Relaxed structures from a DFT study of the Ti-terminated C49 TiSi2(010) / 7 atomic planes of N-terminated rock-salt TiN(111) / Ti-terminated C49 TiSi2(010) junction

They can include metastable forms and reference structures, such as a clean host or a free molecule. Learned potentials proposed many of the starting structures, and made any amorphous part.

The stack (N20Si36Ti39), relaxed in r2SCAN under constraints:
95
Lattice="5.0711 0 0 -2.4815 7.5085 0 0 0 43" pbc="T T F"
Ti 3.326 0.627 6.5
Ti 0.808 3.13 6.5
Ti -1.709 5.633 6.5
Si 0.79 0.627 7.1
Si 3.344 3.13 7.1
Si 0.826 5.633 7.1
Si 2.067 1.879 8.676
Si -0.451 4.381 8.676
Si 2.103 6.884 8.676
Ti -0.469 1.879 9.276
Ti 2.085 4.381 9.276
Ti -0.433 6.884 9.276
Si 0.819 3.15 11.248
Si 0.788 0.607 11.266
Si 3.313 0.608 11.257
Si 3.335 3.144 11.268
Si -1.72 5.642 11.303
Si 0.834 5.636 11.313
Ti 2.013 1.859 13.208
Ti -0.411 4.443 13.24
Si -0.514 1.916 13.321
Ti 2.108 6.85 13.322
Si 2.07 4.415 14.277
Si -0.516 6.796 14.382
Si 3.517 1.02 15.218
Si 0.047 3.055 15.372
Si 2.315 2.877 16.081
Ti 0.878 0.664 16.417
Ti -1.467 5.04 16.398
Ti 0.951 6.452 16.567
N 2.668 6.464 17.603
N 2.576 0.355 17.749
N 2.669 3.472 17.705
N 0.104 4.967 17.665
N 0.113 1.877 17.858
Ti -0.653 3.403 18.795
Ti 1.776 4.934 18.84
Ti 4.293 0.416 18.866
Ti 1.829 1.878 18.88
Ti -0.799 6.431 18.905
N 0.929 0.422 20.146
N 3.485 1.92 20.137
N 0.967 3.42 20.108
N -1.576 4.905 20.101
N 0.96 6.421 20.139
Ti 2.649 3.454 21.311
Ti 0.112 4.917 21.344
Ti 2.625 0.374 21.389
Ti 0.102 1.914 21.35
Ti 2.681 6.42 21.357
N 4.308 0.409 22.592
N 1.79 1.909 22.564
N -0.726 3.406 22.554
N 1.833 4.916 22.562
N -0.702 6.432 22.6
Ti 3.445 1.951 23.82
Ti 0.981 3.412 23.834
Ti -1.479 4.906 23.796
Ti 0.856 0.425 23.905
Ti 1.016 6.403 23.861
N 0.091 1.952 24.843
N 2.606 0.357 24.995
N 2.698 3.473 24.952
N 2.689 6.37 25.036
N 0.125 4.873 25.098
Ti 1.842 4.885 26.133
Ti -0.674 3.165 26.284
Ti -0.812 6.297 26.302
Si 2.959 0.951 26.62
Si 0.157 0.774 27.327
Si 1.758 2.808 27.482
Si 3.309 4.541 28.318
Si 0.723 6.922 28.425
Si 0.717 1.912 29.378
Ti 0.685 4.487 29.379
Ti 3.261 1.97 29.493
Ti -1.867 6.894 29.461
Si 1.939 0.684 31.433
Si -0.585 3.221 31.435
Si 1.962 3.22 31.444
Si -0.558 5.695 31.398
Si 1.959 5.701 31.388
Si 4.455 0.678 31.453
Ti 0.672 1.949 33.425
Ti 3.226 4.452 33.425
Ti 0.708 6.955 33.425
Si 3.208 1.949 34.025
Si 0.69 4.452 34.025
Si -1.827 6.955 34.025
Si 1.931 0.698 35.601
Si -0.586 3.201 35.601
Si 1.967 5.704 35.601
Ti 4.467 0.698 36.201
Ti 1.949 3.201 36.201
Ti -0.568 5.704 36.201

The stack (N20Si36Ti39), relaxed in r2SCAN under constraints:
95
Lattice="5.0711 0 0 -2.4815 7.5085 0 0 0 43" pbc="T T F"
Ti 4.292 1.872 6.5
Ti 1.775 4.375 6.5
Ti -0.743 6.878 6.5
Si 1.757 1.872 7.1
Si -0.761 4.375 7.1
Si 1.793 6.878 7.1
Si 0.48 0.621 8.676
Si 3.033 3.124 8.676
Si 0.516 5.627 8.676
Ti 3.015 0.621 9.276
Ti 0.498 3.124 9.276
Ti 3.051 5.627 9.276
Si 1.763 4.355 11.248
Si 1.749 1.869 11.313
Si 4.303 1.864 11.303
Si -0.753 4.361 11.268
Si -0.73 6.897 11.257
Si 1.795 6.898 11.266
Ti 2.994 3.063 13.24
Ti 0.57 5.647 13.208
Ti 0.475 0.655 13.322
Si 3.097 5.589 13.322
Si 0.513 3.09 14.276
Si 3.099 0.71 14.382
Si -0.934 6.485 15.218
Si 2.537 4.45 15.373
Si 0.268 4.628 16.081
Ti 4.05 2.465 16.398
Ti 1.706 6.841 16.417
Ti 1.632 1.053 16.567
N -0.085 1.042 17.603
N 2.479 2.538 17.665
N -0.085 4.033 17.705
N 0.007 7.15 17.749
N 2.47 5.628 17.858
Ti 0.807 2.571 18.84
Ti 3.236 4.102 18.795
Ti 3.383 1.074 18.905
Ti 0.754 5.628 18.88
Ti -1.71 7.089 18.866
N 1.623 1.084 20.139
N 4.16 2.6 20.101
N 1.617 4.085 20.108
N -0.901 5.586 20.137
N 1.654 7.083 20.146
Ti 2.471 2.588 21.344
Ti -0.066 4.051 21.311
Ti -0.097 1.085 21.357
Ti 2.482 5.591 21.35
Ti -0.042 7.131 21.389
N 3.285 1.074 22.6
N 0.75 2.589 22.562
N 3.309 4.099 22.554
N 0.793 5.596 22.564
N -1.725 7.096 22.593
Ti 4.062 2.599 23.796
Ti 1.602 4.093 23.835
Ti -0.862 5.554 23.821
Ti 1.567 1.103 23.861
Ti 1.727 7.08 23.905
N 2.493 5.554 24.843
N -0.105 1.135 25.036
N -0.115 4.032 24.952
N -0.023 7.148 24.995
N 2.458 2.632 25.098
Ti 0.741 2.62 26.134
Ti 3.395 1.208 26.302
Ti 3.257 4.341 26.283
Si -0.376 6.553 26.62
Si 2.426 6.731 27.329
Si 0.826 4.697 27.483
Si -0.726 2.965 28.319
Si 1.859 0.584 28.424
Ti 1.897 3.018 29.379
Si 1.865 5.594 29.38
Ti 4.449 0.612 29.461
Ti -0.68 5.535 29.493
Si 0.623 1.805 31.388
Si 3.14 1.81 31.398
Si 0.62 4.285 31.444
Si 3.167 4.285 31.435
Si 0.643 6.822 31.433
Si -1.873 6.828 31.453
Ti 1.874 0.55 33.425
Ti -0.644 3.053 33.425
Ti 1.91 5.556 33.425
Si 4.409 0.55 34.025
Si 1.892 3.053 34.025
Si -0.626 5.556 34.025
Si 0.615 1.802 35.601
Si 3.168 4.305 35.601
Si 0.651 6.808 35.601
Ti 3.15 1.802 36.201
Ti 0.633 4.305 36.201
Ti -1.885 6.808 36.201

The stack (N20Si36Ti39), relaxed in r2SCAN under constraints:
95
Lattice="5.0711 0 0 -2.4815 7.5085 0 0 0 43" pbc="T T F"
Ti 3.326 0.627 6.5
Ti 0.808 3.13 6.5
Ti -1.709 5.633 6.5
Si 0.79 0.627 7.1
Si 3.344 3.13 7.1
Si 0.826 5.633 7.1
Si 2.067 1.879 8.676
Si -0.451 4.381 8.676
Si 2.103 6.884 8.676
Ti -0.469 1.879 9.276
Ti 2.085 4.381 9.276
Ti -0.433 6.884 9.276
Si 0.82 3.15 11.248
Si 0.787 0.607 11.266
Si 3.313 0.609 11.256
Si 3.335 3.144 11.266
Si -1.72 5.641 11.302
Si 0.833 5.636 11.314
Ti 2.016 1.859 13.206
Ti -0.414 4.441 13.24
Si -0.511 1.916 13.324
Ti 2.107 6.85 13.321
Si 2.069 4.411 14.271
Si -0.518 6.796 14.378
Si 3.514 1.016 15.215
Si 0.035 3.056 15.375
Si 2.305 2.871 16.074
Ti 0.868 0.66 16.413
Ti -1.479 5.032 16.409
Ti 0.947 6.448 16.564
N 2.659 6.461 17.598
N 2.567 0.351 17.747
N 2.661 3.47 17.7
N 0.096 4.962 17.66
N 0.11 1.876 17.855
Ti -0.664 3.399 18.797
Ti 1.755 4.936 18.828
Ti 4.297 0.409 18.86
Ti 1.83 1.886 18.877
Ti -0.809 6.423 18.901
N 0.921 0.42 20.134
N 3.481 1.92 20.123
N 0.958 3.418 20.11
N -1.585 4.904 20.106
N 0.952 6.415 20.138
Ti 2.607 0.398 21.349
Ti 0.067 1.899 21.339
Ti 2.646 3.446 21.322
Ti 0.132 4.903 21.364
Ti 2.678 6.426 21.365
N 4.318 0.4 22.573
N 1.804 1.913 22.552
N -0.735 3.433 22.568
N 1.795 4.917 22.579
N -0.733 6.408 22.583
Ti 0.958 0.406 23.849
Ti 3.545 1.925 23.79
Ti 0.969 3.416 23.831
Ti 3.435 4.923 23.846
Ti 0.945 6.444 23.807
N 2.645 3.337 24.945
N 2.647 0.448 24.97
N 0.088 1.925 25.031
N 0.116 4.909 24.964
N 2.681 6.457 25.017
Ti 1.762 1.845 26.121
Ti 4.218 0.462 26.246
Ti -0.836 3.463 26.299
Si 0.32 5.694 26.613
Si 3.032 5.927 26.825
Si 1.698 3.905 27.402
Si 0.242 2.158 28.324
Si 0.342 7.267 28.433
Ti 2.848 2.245 29.183
Si 2.843 4.819 29.187
Ti -2.168 7.288 29.262
Ti 0.28 4.745 29.368
Si 1.565 1.012 31.218
Si 4.09 1.006 31.227
Si -0.97 3.494 31.282
Si 1.57 3.498 31.293
Si -0.93 6.035 31.303
Si 1.592 6.028 31.283
Ti 0.298 2.259 33.263
Ti 2.851 4.762 33.263
Ti 0.334 7.265 33.263
Si 2.833 2.259 33.863
Si 0.316 4.762 33.863
Si -2.202 7.265 33.863
Si 1.556 1.008 35.439
Si -0.961 3.511 35.439
Si 1.592 6.014 35.439
Ti 4.092 1.008 36.039
Ti 1.574 3.511 36.039
Ti -0.943 6.014 36.039

The stack (N20Si36Ti39), relaxed in r2SCAN under constraints:
95
Lattice="5.0711 0 0 -2.4815 7.5085 0 0 0 43" pbc="T T F"
Ti 1.226 0.501 6.5
Ti 3.779 3.004 6.5
Ti 1.262 5.507 6.5
Si 3.761 0.501 7.1
Si 1.244 3.004 7.1
Si -1.274 5.507 7.1
Si -0.033 1.753 8.676
Si 2.521 4.256 8.676
Si 0.003 6.758 8.676
Ti 2.503 1.753 9.276
Ti -0.015 4.256 9.276
Ti 2.539 6.758 9.276
Si 1.233 0.481 11.245
Si 1.233 3.022 11.249
Si 3.782 3.017 11.245
Si 3.764 0.488 11.261
Si -1.273 5.503 11.331
Si 1.254 5.508 11.304
Ti 0 1.727 13.171
Ti 2.483 4.278 13.28
Si 2.507 1.809 13.354
Ti -0.007 6.748 13.351
Si -0.023 4.255 14.103
Si 2.602 6.651 14.219
Si 3.642 0.89 15.141
Si 2.338 2.922 15.731
Si -0.027 2.676 15.918
Ti 1.095 0.44 16.252
Ti -1.396 4.953 16.284
Ti 1.068 6.327 16.417
N 2.698 3.433 17.533
N 2.742 6.407 17.511
N 2.682 0.309 17.596
N 0.165 1.882 17.576
N 0.168 4.934 17.574
Ti 4.359 0.394 18.709
Ti 1.915 1.901 18.689
Ti -0.637 3.419 18.718
Ti 1.849 4.889 18.701
Ti -0.714 6.411 18.756
N 0.998 0.412 19.973
N 3.557 1.898 19.962
N 1.034 3.39 19.958
N -1.51 4.883 19.968
N 1.033 6.4 19.987
Ti 2.695 0.406 21.215
Ti 0.167 1.885 21.177
Ti 2.698 3.412 21.185
Ti 0.19 4.899 21.196
Ti 2.754 6.386 21.208
N 4.376 0.392 22.431
N 1.865 1.879 22.419
N -0.652 3.398 22.405
N 1.891 4.915 22.424
N -0.653 6.409 22.434
Ti 1.095 3.387 23.636
Ti 0.948 0.39 23.703
Ti 3.575 1.896 23.684
Ti -1.468 4.91 23.691
Ti 1.017 6.38 23.674
N 2.698 0.408 24.816
N 0.18 1.981 24.796
N 0.213 4.864 24.818
N 2.711 3.392 24.881
N 2.755 6.366 24.859
Ti -0.687 3.472 25.975
Ti 1.767 1.85 26.14
Ti 1.777 4.846 26.108
Si 0.41 7.123 26.475
Si -1.956 6.876 26.661
Si 4.293 1.401 27.251
Si 2.851 3.147 28.173
Si 0.404 5.542 28.288
Si 0.357 0.481 29.039
Ti 0.39 3.05 29.041
Ti 2.971 5.52 29.112
Ti 2.865 0.561 29.22
Si 1.632 1.81 31.147
Si 4.171 1.803 31.13
Si -0.871 4.291 31.088
Si 1.657 4.296 31.061
Si -0.85 6.778 31.143
Si 1.673 6.782 31.147
Ti 0.363 0.54 33.115
Ti 2.917 3.042 33.115
Ti 0.399 5.545 33.115
Si 2.899 0.54 33.715
Si 0.381 3.042 33.715
Si 2.935 5.545 33.715
Si 4.176 1.791 35.291
Si 1.658 4.294 35.291
Si -0.859 6.797 35.291
Ti 1.64 1.791 35.891
Ti -0.877 4.294 35.891
Ti 1.676 6.797 35.891

The stack (N20Si36Ti39), relaxed in r2SCAN under constraints:
95
Lattice="5.0711 0 0 -2.4815 7.5085 0 0 0 43" pbc="T T F"
Ti 3.326 0.627 6.5
Ti 0.808 3.13 6.5
Ti -1.709 5.633 6.5
Si 0.79 0.627 7.1
Si 3.344 3.13 7.1
Si 0.826 5.633 7.1
Si 2.067 1.879 8.676
Si -0.451 4.381 8.676
Si 2.103 6.884 8.676
Ti -0.469 1.879 9.276
Ti 2.085 4.381 9.276
Ti -0.433 6.884 9.276
Si 0.819 3.15 11.248
Si 0.788 0.608 11.266
Si 3.313 0.609 11.257
Si 3.335 3.144 11.268
Si -1.72 5.642 11.304
Si 0.834 5.636 11.313
Ti 2.013 1.858 13.208
Ti -0.412 4.442 13.24
Si -0.513 1.917 13.324
Ti 2.107 6.851 13.321
Si 2.068 4.416 14.276
Si -0.516 6.796 14.378
Si 3.516 1.018 15.218
Si 0.04 3.055 15.38
Si 2.315 2.876 16.079
Ti 0.875 0.662 16.416
Ti -1.471 5.039 16.394
Ti 0.951 6.448 16.564
N 2.664 6.464 17.6
N 2.574 0.357 17.743
N 2.665 3.47 17.706
N 0.102 4.968 17.667
N 0.111 1.88 17.858
Ti -0.658 3.411 18.803
Ti 1.775 4.932 18.832
Ti 4.293 0.418 18.858
Ti 1.826 1.877 18.876
Ti -0.807 6.435 18.889
N 0.93 0.425 20.137
N 3.484 1.93 20.132
N 0.958 3.425 20.107
N -1.584 4.9 20.096
N 0.963 6.414 20.136
Ti 0.099 1.901 21.344
Ti 2.616 3.446 21.347
Ti 2.634 0.385 21.371
Ti 0.097 4.927 21.369
Ti 2.713 6.418 21.35
N 4.32 0.411 22.57
N 1.778 1.923 22.56
N -0.726 3.428 22.58
N 1.838 4.901 22.582
N -0.707 6.425 22.58
Ti 0.976 6.355 23.736
Ti 0.995 0.436 23.78
Ti 3.406 2.031 23.787
Ti -1.491 4.947 23.85
Ti 0.957 3.393 23.89
N -0.008 1.824 24.932
N 2.717 0.367 25.027
N 2.711 3.48 24.985
N 0.138 4.904 25.147
N 2.674 6.509 25.102
Si 4.262 0.391 25.839
Ti 1.867 4.927 26.204
Ti -0.662 3.28 26.322
Ti -0.652 6.416 26.374
Si 0.336 1.033 27.65
Si 2.006 2.889 27.585
Si 1.068 6.953 28.302
Si -1.526 4.693 28.353
Ti 1.027 4.599 29.431
Ti 3.664 2.08 29.472
Ti -1.442 7.027 29.503
Si 1.13 2.077 29.633
Si -0.179 5.805 31.443
Si 2.335 5.814 31.428
Si -0.236 0.78 31.504
Si 2.338 0.785 31.487
Si -0.223 3.331 31.485
Si 2.348 3.344 31.502
Ti 1.051 2.062 33.476
Ti -1.467 4.565 33.476
Ti 1.087 7.068 33.476
Si 3.586 2.062 34.076
Si 1.069 4.565 34.076
Si -1.449 7.068 34.076
Si 2.31 0.811 35.652
Si -0.208 3.313 35.652
Si 2.346 5.816 35.652
Ti -0.226 0.811 36.252
Ti 2.328 3.313 36.252
Ti -0.19 5.816 36.252

The stack (N20Si34Ti38), relaxed in r2SCAN under constraints:
92
Lattice="5.0711 0 0 -2.4815 7.5085 0 0 0 43" pbc="T T F"
Ti 3.326 0.627 6.5
Ti 0.808 3.13 6.5
Ti -1.709 5.633 6.5
Si 0.79 0.627 7.1
Si 3.344 3.13 7.1
Si 0.826 5.633 7.1
Si 2.067 1.879 8.676
Si -0.451 4.381 8.676
Si 2.103 6.884 8.676
Ti -0.469 1.879 9.276
Ti 2.085 4.381 9.276
Ti -0.433 6.884 9.276
Si 0.806 0.633 11.274
Si 3.337 0.63 11.27
Si 0.791 3.138 11.29
Si 3.321 3.125 11.29
Si -1.711 5.625 11.259
Si 0.833 5.633 11.3
Ti 2.186 6.871 13.21
Ti 2.037 1.895 13.271
Ti -0.505 4.374 13.252
Si -0.345 6.89 13.785
Si -0.502 1.808 13.888
Si 2.095 4.444 14.158
Si 0.502 3.266 15.373
Ti -1.373 5.827 15.916
Ti 1.152 7.499 15.932
N 0.333 6.001 16.992
N -2.206 7.365 16.965
N 2.945 1.373 17.055
N 0.433 2.949 17.067
N 2.956 4.483 17.101
Ti -0.425 1.44 18.144
Ti 2.199 2.929 18.072
Ti -0.413 4.464 18.177
Ti 2.009 5.921 18.24
Ti -0.533 7.463 18.222
N 1.228 1.462 19.427
N 3.78 2.936 19.418
N 1.25 4.421 19.435
N -1.291 5.944 19.445
N 1.253 7.453 19.442
Ti 0.412 2.941 20.61
Ti 2.942 4.47 20.629
Ti 2.915 1.402 20.66
Ti 0.413 5.963 20.667
Ti -2.101 7.436 20.66
N -0.472 1.438 21.886
N 2.083 2.936 21.867
N -0.434 4.427 21.859
N 2.12 5.942 21.878
N -0.413 7.466 21.905
Ti 3.732 2.974 23.136
Ti 1.266 4.438 23.145
Ti -1.197 5.938 23.104
Ti 1.148 1.453 23.205
Ti 1.305 7.43 23.172
N 0.377 2.977 24.143
N 2.896 1.386 24.298
N 2.988 4.5 24.256
N -2.094 7.401 24.339
N 0.414 5.901 24.404
Ti 2.13 5.919 25.443
Ti -0.385 4.199 25.588
Ti -0.521 7.328 25.6
Si 3.249 1.981 25.926
Si 0.45 1.803 26.623
Si 2.045 3.838 26.783
Si -1.475 5.567 27.626
Si 3.491 0.441 27.728
Si 1.003 2.939 28.677
Ti 0.972 5.513 28.679
Ti 0.902 0.414 28.76
Ti 3.547 2.997 28.794
Si 2.226 1.711 30.734
Si -0.297 4.248 30.735
Si 2.249 4.246 30.745
Si -0.271 6.723 30.699
Si 2.246 6.728 30.688
Si -0.33 1.705 30.754
Ti 3.477 0.474 32.726
Ti 0.959 2.977 32.726
Ti -1.558 5.48 32.726
Si 0.941 0.474 33.326
Si 3.495 2.977 33.326
Si 0.977 5.48 33.326
Si 2.218 1.726 34.902
Si -0.3 4.228 34.902
Si 2.254 6.731 34.902
Ti -0.318 1.726 35.502
Ti 2.236 4.228 35.502
Ti -0.282 6.731 35.502

The stack (N20Si34Ti38), relaxed in r2SCAN under constraints:
92
Lattice="5.0711 0 0 -2.4815 7.5085 0 0 0 43" pbc="T T F"
Ti 3.812 1.251 6.5
Ti 1.295 3.754 6.5
Ti -1.223 6.257 6.5
Si 1.277 1.251 7.1
Si -1.241 3.754 7.1
Si 1.313 6.257 7.1
Si 0 0 8.676
Si 2.554 2.503 8.676
Si 0.036 5.006 8.676
Ti 2.536 0 9.276
Ti 0.018 2.503 9.276
Ti 2.572 5.006 9.276
Si 3.813 1.248 11.258
Si 1.285 1.253 11.26
Si 1.273 3.758 11.258
Si 3.822 3.75 11.279
Si -1.198 6.254 11.261
Si 1.319 6.265 11.285
Ti 0.049 0 13.218
Ti 2.509 2.491 13.221
Ti 0.036 5.018 13.283
Si 2.587 4.98 13.882
Si -0.133 2.425 13.969
Si 2.796 0.103 14.204
Si 1.306 3.6 15.303
Si -1.341 6.47 15.308
Si 1.717 1.334 15.995
Ti 4.271 1.216 16.372
Ti -1.054 4.223 16.4
Ti 1.476 5.795 16.425
N 2.397 1.262 17.627
N -0.262 2.74 17.643
N -0.168 5.699 17.649
N 2.371 4.323 17.663
N 2.316 7.26 17.668
Ti 0.58 1.246 18.816
Ti 3.12 2.806 18.794
Ti 0.644 4.186 18.786
Ti -1.87 5.817 18.789
Ti 0.616 7.204 18.771
N 3.986 1.246 20.044
N -1.05 4.259 20.041
N 1.462 2.731 20.055
N 1.497 5.762 20.056
N -1.03 7.267 20.076
Ti 2.327 4.243 21.247
Ti 2.311 1.265 21.276
Ti -0.193 2.768 21.28
Ti -0.214 5.73 21.28
Ti 2.363 7.266 21.34
N 0.614 1.226 22.514
N 3.139 2.747 22.486
N 0.613 4.256 22.487
N -1.891 5.772 22.495
N 0.661 7.261 22.516
Ti 1.343 2.731 23.722
Ti -1.163 4.278 23.702
Ti 1.51 5.721 23.741
Ti 4.031 1.248 23.794
Ti -0.921 7.275 23.859
N -0.192 5.712 24.831
N 2.332 1.311 24.88
N 2.236 4.193 24.94
N 2.381 7.239 24.86
N -0.317 2.828 24.968
Ti 3.041 2.693 26.005
Ti 0.531 4.367 26.017
Si 2.443 6.936 26.556
Si -1.036 5.77 27.775
Si 3.941 0.899 28.041
Si 1.562 3.326 28.154
Ti 1.411 0.814 28.663
Ti -0.98 3.348 28.726
Ti 1.441 5.842 28.682
Si 2.738 2.08 30.644
Si -2.327 7.081 30.628
Si 0.209 2.075 30.681
Si 0.212 4.592 30.658
Si 2.754 4.587 30.66
Si 0.205 7.093 30.666
Ti 3.988 0.831 32.66
Ti 1.47 3.334 32.66
Ti -1.047 5.836 32.66
Si 1.452 0.831 33.26
Si -1.065 3.334 33.26
Si 1.488 5.836 33.26
Si 2.729 2.082 34.837
Si 0.211 4.585 34.837
Si -2.306 7.088 34.837
Ti 0.193 2.082 35.436
Ti 2.747 4.585 35.436
Ti 0.229 7.088 35.436

The stack (N20Si36Ti39, net moment 9 μB), relaxed in r2SCAN under constraints:
95
Lattice="5.0711 0 0 -2.4815 7.5085 0 0 0 43" pbc="T T F"
Ti 3.326 0.627 6.5
Ti 0.808 3.13 6.5
Ti -1.709 5.633 6.5
Si 0.79 0.627 7.1
Si 3.344 3.13 7.1
Si 0.826 5.633 7.1
Si 2.067 1.879 8.676
Si -0.451 4.381 8.676
Si 2.103 6.884 8.676
Ti -0.469 1.879 9.276
Ti 2.085 4.381 9.276
Ti -0.433 6.884 9.276
Si 0.789 0.607 11.271
Si 3.315 0.609 11.264
Si 3.337 3.144 11.273
Si 0.82 3.15 11.254
Si -1.719 5.642 11.309
Si 0.834 5.636 11.316
Ti 2.021 1.859 13.203
Ti -0.412 4.439 13.238
Si -0.504 1.914 13.337
Ti 2.11 6.849 13.319
Si 2.07 4.415 14.276
Si -0.514 6.792 14.382
Si 3.513 1.017 15.22
Si 0.039 3.057 15.384
Si 2.314 2.878 16.081
Ti 0.876 0.662 16.417
Ti -1.468 5.04 16.397
Ti 0.95 6.452 16.569
N 2.667 6.464 17.604
N 2.575 0.355 17.749
N 2.666 3.472 17.707
N 0.103 4.967 17.665
N 0.112 1.876 17.857
Ti -0.655 3.404 18.796
Ti 1.775 4.934 18.84
Ti 4.292 0.416 18.867
Ti 1.828 1.878 18.88
Ti -0.801 6.431 18.904
N 0.929 0.422 20.146
N 3.484 1.92 20.137
N 0.966 3.42 20.109
N -1.577 4.905 20.101
N 0.959 6.421 20.139
Ti 2.649 3.454 21.311
Ti 0.112 4.917 21.344
Ti 2.625 0.375 21.389
Ti 0.102 1.914 21.35
Ti 2.681 6.42 21.357
N 4.308 0.409 22.592
N 1.79 1.909 22.564
N -0.726 3.406 22.554
N 1.834 4.916 22.561
N -0.701 6.432 22.6
Ti 3.447 1.951 23.82
Ti 0.983 3.412 23.834
Ti -1.477 4.906 23.796
Ti 0.858 0.425 23.905
Ti 1.018 6.403 23.861
N 0.092 1.952 24.844
N 2.609 0.356 24.994
N 2.699 3.473 24.951
N 2.69 6.37 25.036
N 0.126 4.873 25.097
Ti 1.843 4.884 26.131
Ti -0.672 3.167 26.284
Ti -0.81 6.297 26.304
Si 2.961 0.95 26.62
Si 0.165 0.771 27.315
Si 1.761 2.811 27.48
Si 3.307 4.545 28.318
Si 0.723 6.922 28.426
Si 0.707 1.914 29.363
Ti 0.683 4.488 29.382
Ti 3.253 1.969 29.498
Ti -1.867 6.898 29.463
Si 1.938 0.684 31.428
Si 4.454 0.678 31.447
Si -0.585 3.222 31.43
Si 1.96 3.22 31.437
Si -0.56 5.695 31.391
Si 1.959 5.701 31.385
Ti 0.672 1.949 33.425
Ti 3.226 4.452 33.425
Ti 0.708 6.955 33.425
Si 3.208 1.949 34.025
Si 0.69 4.452 34.025
Si -1.827 6.955 34.025
Si 1.931 0.698 35.601
Si -0.586 3.201 35.601
Si 1.967 5.704 35.601
Ti 4.467 0.698 36.201
Ti 1.949 3.201 36.201
Ti -0.568 5.704 36.201

One of the parted halves (N20Si18Ti27), relaxed in r2SCAN with the first 12 atoms held:
65
Lattice="5.0711 0 0 -2.4815 7.5085 0 0 0 43" pbc="T T F"
Ti 3.326 0.627 6.5
Ti 0.808 3.13 6.5
Ti -1.709 5.633 6.5
Si 0.79 0.627 7.1
Si 3.344 3.13 7.1
Si 0.826 5.633 7.1
Si 2.067 1.879 8.676
Si -0.451 4.381 8.676
Si 2.103 6.884 8.676
Ti -0.469 1.879 9.276
Ti 2.085 4.381 9.276
Ti -0.433 6.884 9.276
Si 0.82 3.15 11.248
Si 0.787 0.607 11.266
Si 3.312 0.609 11.257
Si 3.335 3.144 11.267
Si -1.72 5.641 11.304
Si 0.834 5.636 11.313
Ti 2.017 1.861 13.207
Ti -0.412 4.441 13.239
Si -0.51 1.915 13.324
Ti 2.103 6.849 13.322
Si 2.073 4.41 14.267
Si -0.521 6.793 14.384
Si 3.514 1.016 15.215
Si 0.036 3.054 15.378
Si 2.307 2.872 16.072
Ti 0.862 0.666 16.424
Ti -1.479 5.027 16.415
Ti 0.939 6.454 16.584
N 2.659 6.459 17.601
N 2.567 0.354 17.745
N 2.662 3.463 17.702
N 0.097 4.956 17.662
N 0.109 1.871 17.858
Ti -0.663 3.401 18.809
Ti 1.757 4.928 18.83
Ti 4.288 0.409 18.875
Ti 1.827 1.88 18.878
Ti -0.812 6.424 18.903
N 0.922 0.417 20.149
N 3.479 1.914 20.135
N 0.959 3.418 20.117
N -1.584 4.903 20.115
N 0.951 6.412 20.142
Ti 2.64 3.431 21.336
Ti 2.61 0.409 21.393
Ti 0.084 1.905 21.36
Ti 0.121 4.91 21.375
Ti 2.67 6.418 21.37
N 4.306 0.403 22.506
N 1.794 1.907 22.494
N -0.734 3.416 22.489
N 1.801 4.912 22.493
N -0.724 6.408 22.504
Ti 0.891 0.389 24.045
Ti 3.436 1.89 24.033
Ti 0.915 3.392 24.029
Ti -1.607 4.894 24.037
Ti 0.937 6.397 24.045
N 2.604 0.397 24.817
N 0.079 1.9 24.808
N 2.625 3.399 24.806
N 0.102 4.898 24.813
N 2.648 6.4 24.817

One of the parted halves (N20Si18Ti27, net moment 4.5 μB), relaxed in r2SCAN with the first 12 atoms held:
65
Lattice="5.0711 0 0 -2.4815 7.5085 0 0 0 43" pbc="T T F"
Ti 3.326 0.627 6.5
Ti 0.808 3.13 6.5
Ti -1.709 5.633 6.5
Si 0.79 0.627 7.1
Si 3.344 3.13 7.1
Si 0.826 5.633 7.1
Si 2.067 1.879 8.676
Si -0.451 4.381 8.676
Si 2.103 6.884 8.676
Ti -0.469 1.879 9.276
Ti 2.085 4.381 9.276
Ti -0.433 6.884 9.276
Si 0.788 0.605 11.271
Si 3.314 0.608 11.264
Si 0.82 3.149 11.253
Si 3.336 3.143 11.272
Si -1.719 5.641 11.31
Si 0.834 5.635 11.316
Ti 2.023 1.861 13.204
Ti -0.412 4.437 13.236
Si -0.504 1.911 13.335
Ti 2.106 6.847 13.319
Si 2.073 4.408 14.268
Si -0.518 6.788 14.384
Si 3.513 1.01 15.216
Si 0.037 3.055 15.38
Si 2.308 2.869 16.073
Ti 0.863 0.661 16.423
Ti -1.477 5.025 16.412
Ti 0.941 6.449 16.583
N 2.661 6.454 17.6
N 2.568 0.349 17.743
N 2.662 3.459 17.702
N 0.098 4.951 17.66
N 0.11 1.867 17.856
Ti -0.662 3.396 18.807
Ti 1.758 4.923 18.828
Ti 4.289 0.405 18.873
Ti 1.828 1.874 18.877
Ti -0.812 6.419 18.901
N 0.924 0.412 20.147
N 3.48 1.909 20.133
N 0.96 3.413 20.115
N -1.582 4.898 20.113
N 0.953 6.407 20.14
Ti 2.642 3.426 21.333
Ti 2.611 0.404 21.391
Ti 0.085 1.899 21.358
Ti 0.124 4.905 21.374
Ti 2.672 6.413 21.368
N 4.307 0.398 22.504
N 1.796 1.901 22.492
N -0.732 3.411 22.487
N 1.802 4.907 22.491
N -0.723 6.402 22.501
Ti 0.892 0.385 24.043
Ti 3.437 1.886 24.031
Ti 0.916 3.387 24.027
Ti -1.606 4.89 24.035
Ti 0.939 6.392 24.042
N 2.605 0.392 24.814
N 0.08 1.896 24.806
N 2.627 3.395 24.803
N 0.103 4.894 24.811
N 2.649 6.395 24.815

One of the parted halves (Si18Ti12), relaxed in r2SCAN with the first 12 atoms held:
30
Lattice="5.0711 0 0 -2.4815 7.5085 0 0 0 43" pbc="T T F"
Ti 0.672 1.949 33.425
Ti 3.226 4.452 33.425
Ti 0.708 6.955 33.425
Si 3.208 1.949 34.025
Si 0.69 4.452 34.025
Si -1.827 6.955 34.025
Si 1.931 0.698 35.601
Si -0.586 3.201 35.601
Si 1.967 5.704 35.601
Ti 4.467 0.698 36.201
Ti 1.949 3.201 36.201
Ti -0.568 5.704 36.201
Ti 1.93 0.699 26.847
Ti -0.589 3.201 26.848
Ti 1.966 5.705 26.849
Si 4.466 0.699 26.983
Si 1.947 3.201 26.996
Si -0.57 5.705 27.006
Si 0.669 1.949 28.743
Si 3.223 4.452 28.748
Si 0.711 6.958 28.745
Ti 3.205 1.951 29.449
Ti 0.688 4.453 29.448
Ti -1.826 6.955 29.449
Si 1.93 0.698 31.41
Si 4.466 0.699 31.439
Si -0.587 3.201 31.41
Si 1.948 3.201 31.439
Si -0.569 5.704 31.439
Si 1.967 5.704 31.41
